Relaxed structures from a DFT study of an adlayer of CH3C on Ir(111)

They can include metastable forms and reference structures, such as a clean host or a free molecule. Learned potentials proposed many of the starting structures, and made any amorphous part.

A slab (C12H18Ir96), relaxed in rev-vdW-DF2 with the first 64 atoms held:
126
Lattice="10.9144 0 0 -5.4572 9.4522 0 0 0 27.5" pbc="T T F"
Ir 1.364 0.788 6
Ir 4.093 0.788 6
Ir 6.822 0.788 6
Ir 9.55 0.788 6
Ir 0 3.151 6
Ir 2.729 3.151 6
Ir 5.457 3.151 6
Ir 8.186 3.151 6
Ir -1.364 5.514 6
Ir 1.364 5.514 6
Ir 4.093 5.514 6
Ir 6.822 5.514 6
Ir -2.729 7.877 6
Ir 0 7.877 6
Ir 2.729 7.877 6
Ir 5.457 7.877 6
Ir 0 0 8.228
Ir 2.729 0 8.228
Ir 5.457 0 8.228
Ir 8.186 0 8.228
Ir -1.364 2.363 8.228
Ir 1.364 2.363 8.228
Ir 4.093 2.363 8.228
Ir 6.822 2.363 8.228
Ir -2.729 4.726 8.228
Ir 0 4.726 8.228
Ir 2.729 4.726 8.228
Ir 5.457 4.726 8.228
Ir -4.093 7.089 8.228
Ir -1.364 7.089 8.228
Ir 1.364 7.089 8.228
Ir 4.093 7.089 8.228
Ir 0 1.575 10.456
Ir 2.729 1.575 10.456
Ir 5.457 1.575 10.456
Ir 8.186 1.575 10.456
Ir -1.364 3.938 10.456
Ir 1.364 3.938 10.456
Ir 4.093 3.938 10.456
Ir 6.822 3.938 10.456
Ir -2.729 6.301 10.456
Ir 0 6.301 10.456
Ir 2.729 6.301 10.456
Ir 5.457 6.301 10.456
Ir -4.093 8.665 10.456
Ir -1.364 8.665 10.456
Ir 1.364 8.665 10.456
Ir 4.093 8.665 10.456
Ir 1.364 0.788 12.684
Ir 4.093 0.788 12.684
Ir 6.822 0.788 12.684
Ir 9.55 0.788 12.684
Ir 0 3.151 12.684
Ir 2.729 3.151 12.684
Ir 5.457 3.151 12.684
Ir 8.186 3.151 12.684
Ir -1.364 5.514 12.684
Ir 1.364 5.514 12.684
Ir 4.093 5.514 12.684
Ir 6.822 5.514 12.684
Ir -2.729 7.877 12.684
Ir 0 7.877 12.684
Ir 2.729 7.877 12.684
Ir 5.457 7.877 12.684
Ir 8.189 0 14.91
Ir -1.362 2.36 14.91
Ir 1.368 2.361 14.936
Ir 4.092 2.369 14.884
Ir 6.827 2.36 14.877
Ir -2.715 4.718 14.895
Ir 0.003 4.726 14.91
Ir 2.736 4.722 14.871
Ir 5.451 4.724 14.884
Ir -4.094 7.095 14.884
Ir -1.359 7.086 14.877
Ir 1.366 7.087 14.91
Ir 4.096 7.087 14.936
Ir -5.45 9.448 14.871
Ir -2.734 9.45 14.884
Ir 0.014 9.444 14.895
Ir 2.81 1.529 17.074
Ir 4.076 3.948 17.123
Ir 5.538 6.255 17.074
Ir -4.109 8.674 17.122
Ir 5.422 1.556 17.159
Ir 8.154 1.594 17.152
Ir -1.314 3.91 17.171
Ir 6.821 3.979 17.16
Ir -2.764 6.282 17.16
Ir -0.032 6.32 17.152
Ir 1.414 8.636 17.171
Ir -1.365 8.705 17.159
Ir 0.006 1.578 17.271
Ir 1.365 3.932 17.27
Ir 2.735 6.304 17.27
Ir 4.094 8.659 17.27
C 6.794 2.379 18.408
C -1.392 7.105 18.407
C -0.035 3.172 18.548
C 2.814 4.678 18.507
C 2.693 7.898 18.547
C -5.372 9.403 18.507
C 6.752 2.403 19.901
C -1.434 7.129 19.9
C -0.131 3.227 20.031
C 2.985 4.579 19.982
C 2.598 7.954 20.03
C -5.201 9.306 19.983
H 5.848 2.93 20.249
H -2.337 7.656 20.248
H 1.197 0.341 20.288
H 6.729 1.377 20.304
H 7.633 2.929 20.305
H 3.031 3.52 20.289
H 3.927 5.066 20.288
H -1.456 6.103 20.303
H -0.552 7.654 20.304
H 5.761 8.247 20.289
H -1.049 2.726 20.379
H -0.157 4.274 20.377
H 1.678 7.455 20.377
H 2.572 9.001 20.377
H 10.337 0.335 20.521
H 0.732 2.731 20.506
H 2.152 5.062 20.521
H 3.459 7.457 20.506

A slab (C12H18Ir96), relaxed in rev-vdW-DF2 with the first 64 atoms held:
126
Lattice="10.9144 0 0 -5.4572 9.4522 0 0 0 27.5" pbc="T T F"
Ir 1.364 0.788 6
Ir 4.093 0.788 6
Ir 6.822 0.788 6
Ir 9.55 0.788 6
Ir 0 3.151 6
Ir 2.729 3.151 6
Ir 5.457 3.151 6
Ir 8.186 3.151 6
Ir -1.364 5.514 6
Ir 1.364 5.514 6
Ir 4.093 5.514 6
Ir 6.822 5.514 6
Ir -2.729 7.877 6
Ir 0 7.877 6
Ir 2.729 7.877 6
Ir 5.457 7.877 6
Ir 0 0 8.228
Ir 2.729 0 8.228
Ir 5.457 0 8.228
Ir 8.186 0 8.228
Ir -1.364 2.363 8.228
Ir 1.364 2.363 8.228
Ir 4.093 2.363 8.228
Ir 6.822 2.363 8.228
Ir -2.729 4.726 8.228
Ir 0 4.726 8.228
Ir 2.729 4.726 8.228
Ir 5.457 4.726 8.228
Ir -4.093 7.089 8.228
Ir -1.364 7.089 8.228
Ir 1.364 7.089 8.228
Ir 4.093 7.089 8.228
Ir 0 1.575 10.456
Ir 2.729 1.575 10.456
Ir 5.457 1.575 10.456
Ir 8.186 1.575 10.456
Ir -1.364 3.938 10.456
Ir 1.364 3.938 10.456
Ir 4.093 3.938 10.456
Ir 6.822 3.938 10.456
Ir -2.729 6.301 10.456
Ir 0 6.301 10.456
Ir 2.729 6.301 10.456
Ir 5.457 6.301 10.456
Ir -4.093 8.665 10.456
Ir -1.364 8.665 10.456
Ir 1.364 8.665 10.456
Ir 4.093 8.665 10.456
Ir 1.364 0.788 12.684
Ir 4.093 0.788 12.684
Ir 6.822 0.788 12.684
Ir 9.55 0.788 12.684
Ir 0 3.151 12.684
Ir 2.729 3.151 12.684
Ir 5.457 3.151 12.684
Ir 8.186 3.151 12.684
Ir -1.364 5.514 12.684
Ir 1.364 5.514 12.684
Ir 4.093 5.514 12.684
Ir 6.822 5.514 12.684
Ir -2.729 7.877 12.684
Ir 0 7.877 12.684
Ir 2.729 7.877 12.684
Ir 5.457 7.877 12.684
Ir -1.351 2.357 14.909
Ir 1.373 2.372 14.89
Ir 4.09 2.354 14.904
Ir 6.822 2.361 14.886
Ir -2.723 4.722 14.88
Ir -0.004 4.73 14.876
Ir 2.736 4.727 14.928
Ir 5.465 4.725 14.881
Ir -4.09 7.094 14.905
Ir -1.358 7.082 14.929
Ir 1.37 7.088 14.873
Ir 4.095 7.081 14.874
Ir -2.718 9.444 14.89
Ir 2.725 9.449 14.923
Ir 5.45 9.447 14.891
Ir 0.009 9.45 14.875
Ir 6.834 3.932 17.076
Ir 0.059 6.262 17.142
Ir 2.745 6.353 17.14
Ir 1.326 8.633 17.137
Ir -0.001 1.491 17.154
Ir 2.678 1.618 17.158
Ir 5.505 1.58 17.166
Ir 8.223 1.605 17.188
Ir 4.127 3.891 17.191
Ir -1.388 3.96 17.167
Ir -2.759 6.302 17.186
Ir 5.462 6.254 17.163
Ir -4.009 8.686 17.163
Ir 1.385 3.923 17.265
Ir -1.364 8.657 17.259
Ir 4.109 8.669 17.259
C 5.524 0.029 18.462
C 9.556 0.84 18.503
C 2.793 3.121 18.506
C -0.05 4.745 18.464
C 4.115 7.016 18.462
C -2.76 7.838 18.506
C 5.637 0.057 19.949
C 4.093 6.906 19.948
C 9.59 0.946 19.989
C 2.867 3.041 19.992
C -0.133 4.821 19.95
C -2.865 7.817 19.992
H 6.503 0.668 20.253
H 9.503 2 20.297
H 3.821 2.586 20.302
H -1.095 5.264 20.256
H 4.185 5.851 20.252
H -3.732 7.212 20.304
H 0.312 8.488 20.348
H 8.755 0.387 20.443
H 4.732 0.491 20.405
H 10.535 0.537 20.387
H 2.038 2.43 20.39
H -0.06 3.817 20.401
H 2.804 4.045 20.445
H 0.686 5.441 20.355
H 3.15 7.311 20.354
H -1.961 7.378 20.446
H 4.93 7.467 20.395
H -2.989 8.839 20.389

A slab (C12H18Ir96), relaxed in rev-vdW-DF2 with the first 64 atoms held:
126
Lattice="10.9144 0 0 -5.4572 9.4522 0 0 0 27.5" pbc="T T F"
Ir 1.364 0.788 6
Ir 4.093 0.788 6
Ir 6.822 0.788 6
Ir 9.55 0.788 6
Ir 0 3.151 6
Ir 2.729 3.151 6
Ir 5.457 3.151 6
Ir 8.186 3.151 6
Ir -1.364 5.514 6
Ir 1.364 5.514 6
Ir 4.093 5.514 6
Ir 6.822 5.514 6
Ir -2.729 7.877 6
Ir 0 7.877 6
Ir 2.729 7.877 6
Ir 5.457 7.877 6
Ir 0 0 8.228
Ir 2.729 0 8.228
Ir 5.457 0 8.228
Ir 8.186 0 8.228
Ir -1.364 2.363 8.228
Ir 1.364 2.363 8.228
Ir 4.093 2.363 8.228
Ir 6.822 2.363 8.228
Ir -2.729 4.726 8.228
Ir 0 4.726 8.228
Ir 2.729 4.726 8.228
Ir 5.457 4.726 8.228
Ir -4.093 7.089 8.228
Ir -1.364 7.089 8.228
Ir 1.364 7.089 8.228
Ir 4.093 7.089 8.228
Ir 0 1.575 10.456
Ir 2.729 1.575 10.456
Ir 5.457 1.575 10.456
Ir 8.186 1.575 10.456
Ir -1.364 3.938 10.456
Ir 1.364 3.938 10.456
Ir 4.093 3.938 10.456
Ir 6.822 3.938 10.456
Ir -2.729 6.301 10.456
Ir 0 6.301 10.456
Ir 2.729 6.301 10.456
Ir 5.457 6.301 10.456
Ir -4.093 8.665 10.456
Ir -1.364 8.665 10.456
Ir 1.364 8.665 10.456
Ir 4.093 8.665 10.456
Ir 1.364 0.788 12.684
Ir 4.093 0.788 12.684
Ir 6.822 0.788 12.684
Ir 9.55 0.788 12.684
Ir 0 3.151 12.684
Ir 2.729 3.151 12.684
Ir 5.457 3.151 12.684
Ir 8.186 3.151 12.684
Ir -1.364 5.514 12.684
Ir 1.364 5.514 12.684
Ir 4.093 5.514 12.684
Ir 6.822 5.514 12.684
Ir -2.729 7.877 12.684
Ir 0 7.877 12.684
Ir 2.729 7.877 12.684
Ir 5.457 7.877 12.684
Ir 5.462 0.004 14.871
Ir 8.183 0.008 14.918
Ir 10.904 0.002 14.884
Ir -1.356 2.363 14.907
Ir 1.379 2.37 14.88
Ir 4.098 2.356 14.915
Ir 6.811 2.362 14.883
Ir -0.009 4.725 14.881
Ir 2.733 4.724 14.927
Ir 5.469 4.725 14.886
Ir 8.184 4.727 14.889
Ir -4.087 7.081 14.913
Ir -1.359 7.086 14.92
Ir 1.369 7.078 14.874
Ir 4.088 7.07 14.864
Ir -2.723 9.448 14.9
Ir 5.508 1.538 17.139
Ir 2.691 1.628 17.146
Ir 6.868 3.907 17.148
Ir 0.061 6.266 17.149
Ir 2.747 6.399 17.06
Ir 0.008 1.508 17.16
Ir 8.23 1.601 17.186
Ir 4.093 3.917 17.248
Ir -1.381 3.959 17.17
Ir -2.712 6.332 17.181
Ir 5.434 6.309 17.163
Ir 1.358 8.616 17.167
Ir 4.121 8.64 17.186
Ir -4.048 8.665 17.168
Ir 1.377 3.922 17.268
Ir -1.366 8.665 17.257
C 5.533 4.741 18.438
C 5.531 0.017 18.465
C 9.571 0.766 18.465
C 2.735 3.095 18.54
C -0.054 4.753 18.473
C -2.769 7.861 18.506
C 5.656 4.76 19.925
C 5.637 0.06 19.951
C 9.604 0.759 19.957
C 2.729 2.967 20.022
C -0.155 4.829 19.958
C -2.894 7.888 19.991
H 6.608 5.225 20.224
H -1.097 5.321 20.247
H 10.55 0.321 20.319
H 6.508 0.664 20.254
H 5.642 3.732 20.326
H -3.837 7.412 20.305
H 8.773 0.156 20.36
H 4.734 0.51 20.396
H 9.513 1.785 20.352
H 1.845 2.399 20.356
H 3.631 2.436 20.367
H -0.144 3.822 20.405
H 4.827 5.329 20.38
H 0.687 5.406 20.378
H 0.296 8.495 20.363
H -2.901 8.929 20.356
H 2.711 3.957 20.508
H -2.055 7.36 20.475

A slab (C14H21Ir96), relaxed in rev-vdW-DF2 with the first 64 atoms held:
131
Lattice="10.9144 0 0 -5.4572 9.4522 0 0 0 27.5" pbc="T T F"
Ir 1.364 0.788 6
Ir 4.093 0.788 6
Ir 6.822 0.788 6
Ir 9.55 0.788 6
Ir 0 3.151 6
Ir 2.729 3.151 6
Ir 5.457 3.151 6
Ir 8.186 3.151 6
Ir -1.364 5.514 6
Ir 1.364 5.514 6
Ir 4.093 5.514 6
Ir 6.822 5.514 6
Ir -2.729 7.877 6
Ir 0 7.877 6
Ir 2.729 7.877 6
Ir 5.457 7.877 6
Ir 0 0 8.228
Ir 2.729 0 8.228
Ir 5.457 0 8.228
Ir 8.186 0 8.228
Ir -1.364 2.363 8.228
Ir 1.364 2.363 8.228
Ir 4.093 2.363 8.228
Ir 6.822 2.363 8.228
Ir -2.729 4.726 8.228
Ir 0 4.726 8.228
Ir 2.729 4.726 8.228
Ir 5.457 4.726 8.228
Ir -4.093 7.089 8.228
Ir -1.364 7.089 8.228
Ir 1.364 7.089 8.228
Ir 4.093 7.089 8.228
Ir 0 1.575 10.456
Ir 2.729 1.575 10.456
Ir 5.457 1.575 10.456
Ir 8.186 1.575 10.456
Ir -1.364 3.938 10.456
Ir 1.364 3.938 10.456
Ir 4.093 3.938 10.456
Ir 6.822 3.938 10.456
Ir -2.729 6.301 10.456
Ir 0 6.301 10.456
Ir 2.729 6.301 10.456
Ir 5.457 6.301 10.456
Ir -4.093 8.665 10.456
Ir -1.364 8.665 10.456
Ir 1.364 8.665 10.456
Ir 4.093 8.665 10.456
Ir 1.364 0.788 12.684
Ir 4.093 0.788 12.684
Ir 6.822 0.788 12.684
Ir 9.55 0.788 12.684
Ir 0 3.151 12.684
Ir 2.729 3.151 12.684
Ir 5.457 3.151 12.684
Ir 8.186 3.151 12.684
Ir -1.364 5.514 12.684
Ir 1.364 5.514 12.684
Ir 4.093 5.514 12.684
Ir 6.822 5.514 12.684
Ir -2.729 7.877 12.684
Ir 0 7.877 12.684
Ir 2.729 7.877 12.684
Ir 5.457 7.877 12.684
Ir 0 0 14.926
Ir -1.358 2.363 14.915
Ir 1.372 2.357 14.869
Ir 4.085 2.359 14.879
Ir 6.835 2.355 14.895
Ir -2.724 4.721 14.873
Ir -0.002 4.726 14.9
Ir 2.73 4.725 14.934
Ir 5.457 4.735 14.879
Ir -4.093 7.091 14.908
Ir -1.363 7.088 14.915
Ir 1.364 7.091 14.9
Ir 4.102 7.085 14.869
Ir 2.732 9.446 14.915
Ir -2.73 9.451 14.908
Ir 0.006 9.45 14.873
Ir 2.712 1.623 17.123
Ir 5.459 1.609 17.148
Ir 4.182 3.887 17.072
Ir 6.793 3.92 17.148
Ir -1.401 3.963 17.146
Ir 0.075 6.258 17.144
Ir 5.407 6.292 17.123
Ir 1.325 8.684 17.146
Ir 8.239 1.544 17.17
Ir -4.016 8.62 17.162
Ir 0.007 1.563 17.258
Ir 1.362 3.945 17.27
Ir -2.725 6.306 17.252
Ir 2.722 6.3 17.27
Ir -1.366 8.659 17.252
Ir 4.107 8.665 17.258
C 5.507 0.068 18.457
C 9.525 0.802 18.541
C 1.439 2.328 18.509
C 8.152 4.649 18.457
C 1.328 5.534 18.549
C 4.161 7.042 18.509
C -2.738 7.882 18.546
C 5.581 0.196 19.941
C 8.078 4.521 19.941
C 9.466 0.836 20.026
C 1.588 2.271 19.988
C 1.198 5.609 20.029
C 4.285 6.942 19.988
C -2.765 7.898 20.033
H 6.468 0.783 20.226
H 8.014 3.459 20.226
H 4.692 0.72 20.33
H 1.587 1.226 20.336
H 2.542 2.734 20.291
H 7.179 5.028 20.329
H 4.361 5.884 20.292
H 5.189 7.467 20.336
H 8.559 0.328 20.393
H 9.452 1.875 20.393
H -1.951 4.965 20.427
H 0.269 5.115 20.358
H 1.162 6.661 20.358
H -3.66 7.383 20.417
H -1.879 7.386 20.445
H 0.183 8.659 20.427
H -2.768 8.93 20.417
H 10.34 0.332 20.47
H 0.766 2.799 20.499
H 2.046 5.12 20.537
H 3.416 7.39 20.498

A slab (C14H21Ir96), relaxed in rev-vdW-DF2 with the first 64 atoms held:
131
Lattice="10.9144 0 0 -5.4572 9.4522 0 0 0 27.5" pbc="T T F"
Ir 1.364 0.788 6
Ir 4.093 0.788 6
Ir 6.822 0.788 6
Ir 9.55 0.788 6
Ir 0 3.151 6
Ir 2.729 3.151 6
Ir 5.457 3.151 6
Ir 8.186 3.151 6
Ir -1.364 5.514 6
Ir 1.364 5.514 6
Ir 4.093 5.514 6
Ir 6.822 5.514 6
Ir -2.729 7.877 6
Ir 0 7.877 6
Ir 2.729 7.877 6
Ir 5.457 7.877 6
Ir 0 0 8.228
Ir 2.729 0 8.228
Ir 5.457 0 8.228
Ir 8.186 0 8.228
Ir -1.364 2.363 8.228
Ir 1.364 2.363 8.228
Ir 4.093 2.363 8.228
Ir 6.822 2.363 8.228
Ir -2.729 4.726 8.228
Ir 0 4.726 8.228
Ir 2.729 4.726 8.228
Ir 5.457 4.726 8.228
Ir -4.093 7.089 8.228
Ir -1.364 7.089 8.228
Ir 1.364 7.089 8.228
Ir 4.093 7.089 8.228
Ir 0 1.575 10.456
Ir 2.729 1.575 10.456
Ir 5.457 1.575 10.456
Ir 8.186 1.575 10.456
Ir -1.364 3.938 10.456
Ir 1.364 3.938 10.456
Ir 4.093 3.938 10.456
Ir 6.822 3.938 10.456
Ir -2.729 6.301 10.456
Ir 0 6.301 10.456
Ir 2.729 6.301 10.456
Ir 5.457 6.301 10.456
Ir -4.093 8.665 10.456
Ir -1.364 8.665 10.456
Ir 1.364 8.665 10.456
Ir 4.093 8.665 10.456
Ir 1.364 0.788 12.684
Ir 4.093 0.788 12.684
Ir 6.822 0.788 12.684
Ir 9.55 0.788 12.684
Ir 0 3.151 12.684
Ir 2.729 3.151 12.684
Ir 5.457 3.151 12.684
Ir 8.186 3.151 12.684
Ir -1.364 5.514 12.684
Ir 1.364 5.514 12.684
Ir 4.093 5.514 12.684
Ir 6.822 5.514 12.684
Ir -2.729 7.877 12.684
Ir 0 7.877 12.684
Ir 2.729 7.877 12.684
Ir 5.457 7.877 12.684
Ir 5.465 0 14.866
Ir 8.185 0.001 14.928
Ir -1.353 2.361 14.898
Ir 1.378 2.374 14.883
Ir 4.095 2.359 14.916
Ir 6.814 2.365 14.882
Ir -2.728 4.731 14.879
Ir -0.004 4.728 14.879
Ir 2.741 4.73 14.934
Ir 5.465 4.727 14.885
Ir -1.363 7.082 14.922
Ir 1.368 7.087 14.863
Ir 4.085 7.078 14.875
Ir 6.807 7.077 14.934
Ir -2.723 9.444 14.89
Ir 5.452 9.445 14.887
Ir 0.013 1.495 17.148
Ir 5.513 1.536 17.138
Ir 2.686 1.618 17.148
Ir 6.883 3.903 17.126
Ir 0.067 6.263 17.138
Ir 2.739 6.376 17.117
Ir 1.325 8.625 17.138
Ir 8.235 1.604 17.179
Ir -1.37 3.958 17.168
Ir -2.716 6.323 17.183
Ir -4.012 8.678 17.158
Ir 1.393 3.924 17.267
Ir 4.119 3.877 17.277
Ir 5.458 6.271 17.306
Ir -1.361 8.661 17.267
Ir 4.107 8.681 17.255
C 5.53 0.019 18.471
C 9.573 0.864 18.502
C 2.734 3.075 18.546
C 5.588 4.6 18.501
C -0.038 4.756 18.468
C 4.007 7.093 18.509
C -2.757 7.852 18.51
C 5.645 0.051 19.957
C 9.622 0.994 19.985
C 2.715 2.926 20.027
C 5.84 4.426 19.964
C -0.127 4.862 19.953
C 3.779 7.075 19.981
C -2.89 7.857 19.995
H 5.998 3.356 20.182
H -1.078 5.338 20.241
H 2.94 7.745 20.229
H 6.53 0.637 20.258
H 9.611 2.059 20.268
H 1.836 2.34 20.342
H 6.755 4.968 20.255
H 3.505 6.065 20.324
H -3.805 7.322 20.297
H 4.754 0.515 20.413
H 10.537 0.529 20.392
H 3.622 2.405 20.375
H -0.084 3.869 20.43
H 0.705 5.471 20.35
H 0.287 8.481 20.362
H -2.954 8.891 20.375
H 8.751 0.512 20.459
H 2.672 3.907 20.531
H -2.026 7.366 20.475
H 4.67 7.408 20.541
H 5.008 4.784 20.589

A slab (C14H21Ir96), relaxed in rev-vdW-DF2 with the first 64 atoms held:
131
Lattice="10.9144 0 0 -5.4572 9.4522 0 0 0 27.5" pbc="T T F"
Ir 1.364 0.788 6
Ir 4.093 0.788 6
Ir 6.822 0.788 6
Ir 9.55 0.788 6
Ir 0 3.151 6
Ir 2.729 3.151 6
Ir 5.457 3.151 6
Ir 8.186 3.151 6
Ir -1.364 5.514 6
Ir 1.364 5.514 6
Ir 4.093 5.514 6
Ir 6.822 5.514 6
Ir -2.729 7.877 6
Ir 0 7.877 6
Ir 2.729 7.877 6
Ir 5.457 7.877 6
Ir 0 0 8.228
Ir 2.729 0 8.228
Ir 5.457 0 8.228
Ir 8.186 0 8.228
Ir -1.364 2.363 8.228
Ir 1.364 2.363 8.228
Ir 4.093 2.363 8.228
Ir 6.822 2.363 8.228
Ir -2.729 4.726 8.228
Ir 0 4.726 8.228
Ir 2.729 4.726 8.228
Ir 5.457 4.726 8.228
Ir -4.093 7.089 8.228
Ir -1.364 7.089 8.228
Ir 1.364 7.089 8.228
Ir 4.093 7.089 8.228
Ir 0 1.575 10.456
Ir 2.729 1.575 10.456
Ir 5.457 1.575 10.456
Ir 8.186 1.575 10.456
Ir -1.364 3.938 10.456
Ir 1.364 3.938 10.456
Ir 4.093 3.938 10.456
Ir 6.822 3.938 10.456
Ir -2.729 6.301 10.456
Ir 0 6.301 10.456
Ir 2.729 6.301 10.456
Ir 5.457 6.301 10.456
Ir -4.093 8.665 10.456
Ir -1.364 8.665 10.456
Ir 1.364 8.665 10.456
Ir 4.093 8.665 10.456
Ir 1.364 0.788 12.684
Ir 4.093 0.788 12.684
Ir 6.822 0.788 12.684
Ir 9.55 0.788 12.684
Ir 0 3.151 12.684
Ir 2.729 3.151 12.684
Ir 5.457 3.151 12.684
Ir 8.186 3.151 12.684
Ir -1.364 5.514 12.684
Ir 1.364 5.514 12.684
Ir 4.093 5.514 12.684
Ir 6.822 5.514 12.684
Ir -2.729 7.877 12.684
Ir 0 7.877 12.684
Ir 2.729 7.877 12.684
Ir 5.457 7.877 12.684
Ir -4.077 7.08 14.844
Ir -0.002 0.003 14.904
Ir 2.725 0.01 14.903
Ir 5.46 0.003 14.915
Ir 1.367 2.365 14.911
Ir 4.106 2.355 14.869
Ir 6.821 2.359 14.915
Ir 9.546 2.36 14.923
Ir -2.72 4.721 14.904
Ir 0.013 4.719 14.87
Ir 2.728 4.723 14.911
Ir 5.447 4.724 14.903
Ir -1.356 7.084 14.904
Ir 1.365 7.095 14.923
Ir 4.09 7.089 14.904
Ir 2.736 9.448 14.878
Ir 5.404 1.606 17.133
Ir 1.32 3.964 17.12
Ir -2.808 6.347 17.065
Ir 0.078 1.531 17.168
Ir 6.899 3.944 17.166
Ir 2.806 6.256 17.168
Ir 5.492 6.296 17.165
Ir -4.071 8.637 17.165
Ir -1.331 8.594 17.166
Ir 4.071 8.677 17.153
Ir 2.725 1.565 17.261
Ir 8.185 1.586 17.253
Ir -1.36 3.927 17.265
Ir 4.1 3.946 17.261
Ir 0.012 6.303 17.264
Ir 1.354 8.659 17.254
C 1.349 0.7 18.504
C 4.138 2.337 18.517
C 8.155 3.176 18.542
C 0.068 4.687 18.511
C 4.161 5.57 18.504
C -0.038 7.89 18.542
C 2.78 9.422 18.504
C 1.285 0.569 19.987
C 4.185 2.31 20.003
C 8.049 3.267 20.023
C 0.215 4.602 19.989
C 4.242 5.692 19.987
C -0.169 7.937 20.023
C 2.853 9.38 19.989
H 9.221 0.434 20.348
H 0.258 3.547 20.308
H 7.98 4.322 20.336
H 1.149 5.095 20.308
H 4.31 6.753 20.277
H -1.118 7.469 20.336
H 2.87 8.338 20.348
H -5.058 9.433 20.277
H 2.175 0.043 20.369
H 7.441 0.43 20.444
H 4.191 1.274 20.377
H 7.148 2.743 20.38
H 3.304 2.819 20.431
H 5.086 2.821 20.377
H 5.142 5.182 20.369
H -0.168 8.979 20.38
H 1.227 1.555 20.479
H 8.922 2.812 20.52
H -0.626 5.086 20.512
H 3.358 5.25 20.479
H 0.661 7.409 20.52

A slab (C14H21Ir96), relaxed in rev-vdW-DF2 with the first 64 atoms held:
131
Lattice="10.9144 0 0 -5.4572 9.4522 0 0 0 27.5" pbc="T T F"
Ir 1.364 0.788 6
Ir 4.093 0.788 6
Ir 6.822 0.788 6
Ir 9.55 0.788 6
Ir 0 3.151 6
Ir 2.729 3.151 6
Ir 5.457 3.151 6
Ir 8.186 3.151 6
Ir -1.364 5.514 6
Ir 1.364 5.514 6
Ir 4.093 5.514 6
Ir 6.822 5.514 6
Ir -2.729 7.877 6
Ir 0 7.877 6
Ir 2.729 7.877 6
Ir 5.457 7.877 6
Ir 0 0 8.228
Ir 2.729 0 8.228
Ir 5.457 0 8.228
Ir 8.186 0 8.228
Ir -1.364 2.363 8.228
Ir 1.364 2.363 8.228
Ir 4.093 2.363 8.228
Ir 6.822 2.363 8.228
Ir -2.729 4.726 8.228
Ir 0 4.726 8.228
Ir 2.729 4.726 8.228
Ir 5.457 4.726 8.228
Ir -4.093 7.089 8.228
Ir -1.364 7.089 8.228
Ir 1.364 7.089 8.228
Ir 4.093 7.089 8.228
Ir 0 1.575 10.456
Ir 2.729 1.575 10.456
Ir 5.457 1.575 10.456
Ir 8.186 1.575 10.456
Ir -1.364 3.938 10.456
Ir 1.364 3.938 10.456
Ir 4.093 3.938 10.456
Ir 6.822 3.938 10.456
Ir -2.729 6.301 10.456
Ir 0 6.301 10.456
Ir 2.729 6.301 10.456
Ir 5.457 6.301 10.456
Ir -4.093 8.665 10.456
Ir -1.364 8.665 10.456
Ir 1.364 8.665 10.456
Ir 4.093 8.665 10.456
Ir 1.364 0.788 12.684
Ir 4.093 0.788 12.684
Ir 6.822 0.788 12.684
Ir 9.55 0.788 12.684
Ir 0 3.151 12.684
Ir 2.729 3.151 12.684
Ir 5.457 3.151 12.684
Ir 8.186 3.151 12.684
Ir -1.364 5.514 12.684
Ir 1.364 5.514 12.684
Ir 4.093 5.514 12.684
Ir 6.822 5.514 12.684
Ir -2.729 7.877 12.684
Ir 0 7.877 12.684
Ir 2.729 7.877 12.684
Ir 5.457 7.877 12.684
Ir 5.471 0.009 14.9
Ir 8.184 0.001 14.879
Ir 1.351 2.365 14.887
Ir 4.086 2.363 14.911
Ir 6.828 2.364 14.872
Ir 9.545 2.352 14.938
Ir -2.725 4.718 14.921
Ir 0.002 4.725 14.924
Ir 2.736 4.72 14.87
Ir 5.471 4.721 14.89
Ir -4.093 7.091 14.869
Ir -1.365 7.075 14.885
Ir 1.38 7.073 14.873
Ir 4.097 7.089 14.915
Ir -2.719 9.442 14.903
Ir 5.449 9.446 14.874
Ir 0.044 1.592 17.139
Ir 6.812 3.891 17.118
Ir 4.109 3.98 17.14
Ir 2.718 6.278 17.132
Ir 5.484 6.291 17.125
Ir 4.112 8.668 17.12
Ir 2.751 1.512 17.168
Ir -2.716 6.294 17.245
Ir -0.037 6.373 17.157
Ir 1.376 8.581 17.158
Ir -4.121 8.684 17.159
Ir -1.297 8.711 17.166
Ir 5.427 1.599 17.289
Ir 8.174 1.563 17.289
Ir 1.404 3.9 17.281
Ir -1.305 3.957 17.361
C 6.753 7.125 18.447
C 2.756 9.307 18.446
C 4.041 0.752 18.521
C 6.801 2.466 18.526
C 2.816 4.768 18.471
C -1.311 5.645 18.547
C 0.09 3.02 18.557
C 6.59 7.148 19.93
C 2.799 9.081 19.922
C 3.935 0.692 20.006
C 6.787 2.707 19.997
C 0.134 2.754 20.024
C 2.951 4.85 19.953
C -1.202 5.845 20.019
H 3.032 8.022 20.121
H 0.936 2.029 20.244
H 3.892 5.359 20.22
H 5.644 7.648 20.195
H 2.986 0.214 20.301
H 7.731 3.186 20.308
H 5.954 3.383 20.255
H 6.573 6.121 20.335
H -1.364 6.909 20.258
H 4.767 0.108 20.438
H 9.033 0.254 20.395
H 3.96 1.704 20.443
H -0.822 2.319 20.361
H 2.958 3.843 20.405
H 2.115 5.421 20.393
H -0.197 5.58 20.381
H -3.5 7.694 20.418
H 1.829 9.303 20.396
H 6.665 1.78 20.578
H 0.324 3.662 20.616
H -1.944 5.245 20.573
